Relaxed structures from a DFT study of HBr adsorbed on a free monolayer of WSe2

They can include metastable forms and reference structures, such as a clean host or a free molecule. Learned potentials proposed many of the starting structures, and made any amorphous part.

A slab (BrHSe32W16), relaxed in r2SCAN+rVV10 with the first atom held:
50
Lattice="13.1999 0 0 -6.5999 11.4314 0 0 0 20" pbc="T T F"
Se 1.65 0.953 5
Se 4.951 0.953 4.999
Se 8.251 0.953 5
Se 11.551 0.953 5.001
Se 0 3.81 5
Se 3.301 3.81 4.998
Se 6.601 3.811 5
Se 9.901 3.81 5
Se -1.651 6.668 4.998
Se 1.651 6.668 5
Se 4.951 6.668 4.998
Se 8.251 6.668 4.999
Se -3.3 9.526 5
Se 0.001 9.527 4.998
Se 3.301 9.527 5
Se 6.6 9.527 5
W 0.001 1.906 6.665
W 3.301 1.906 6.663
W 6.601 1.905 6.665
W 9.901 1.905 6.665
W -1.649 4.763 6.665
W 1.651 4.761 6.663
W 4.95 4.763 6.664
W 8.251 4.763 6.665
W -3.299 7.621 6.664
W -0.002 7.622 6.662
W 3.303 7.622 6.663
W 6.6 7.621 6.663
W -4.95 10.479 6.664
W -1.649 10.479 6.664
W 1.651 10.478 6.664
W 4.95 10.479 6.665
Se 1.651 0.953 8.329
Se 4.95 0.953 8.328
Se 8.25 0.952 8.329
Se 11.551 0.953 8.33
Se 0.002 3.811 8.33
Se 3.301 3.809 8.329
Se 6.6 3.811 8.329
Se 9.901 3.811 8.329
Se -1.649 6.669 8.328
Se 1.648 6.67 8.321
Se 4.952 6.669 8.329
Se 8.25 6.669 8.328
Se -3.299 9.526 8.328
Se 0 9.526 8.328
Se 3.301 9.525 8.33
Se 6.601 9.526 8.329
Br 2.687 6.06 11.648
H 3.21 5.749 12.933
